Relaxed crystal structures

Tl3PmS3 (P21/m), relaxed in r2SCAN+rVV10:
{"group": "P2_1/m", "cell": {"a": 8.61, "b": 4.106, "c": 11.806, "beta": 97.37}, "sites": [["Tl", "2e", 0.1044, 0.25, 0.3529], ["Tl", "2e", 0.1808, 0.25, 0.8544], ["Tl", "2e", 0.6647, 0.25, 0.8846], ["Pm", "2e", 0.6119, 0.25, 0.3825], ["S", "2e", 0.1648, 0.25, 0.6033], ["S", "2e", 0.5784, 0.25, 0.1446], ["S", "2e", 0.6145, 0.25, 0.6214]]}

Sc2O2S (P63/mmc), relaxed in r2SCAN+rVV10:
{"group": "P6_3/mmc", "cell": {"a": 3.519, "c": 12.513}, "sites": [["Sc", "4f", "1/3", "2/3", 0.1067], ["O", "4f", "1/3", "2/3", 0.5652], ["S", "2b", 0, 0, 0.25]]}

Li3TbTe3 (R-3), relaxed in r2SCAN+rVV10:
{"group": "R-3", "cell": {"a": 7.838, "c": 21.649}, "sites": [["Li", "18f", 0.0065, 0.3147, 0.1218], ["Tb", "6c", 0, 0, 0.3343], ["Te", "18f", 0.0036, 0.3552, 0.9186]]}

Mg2OsH4 (Cmcm), relaxed in r2SCAN+rVV10:
{"group": "Cmcm", "cell": {"a": 7.004, "b": 8.367, "c": 4.793}, "sites": [["Mg", "8g", 0.208, 0.1409, 0.25], ["Os", "4c", 0, 0.866, 0.25], ["H", "8f", 0, 0.2808, 0.5136], ["H", "8g", 0.241, 0.8855, 0.25]]}
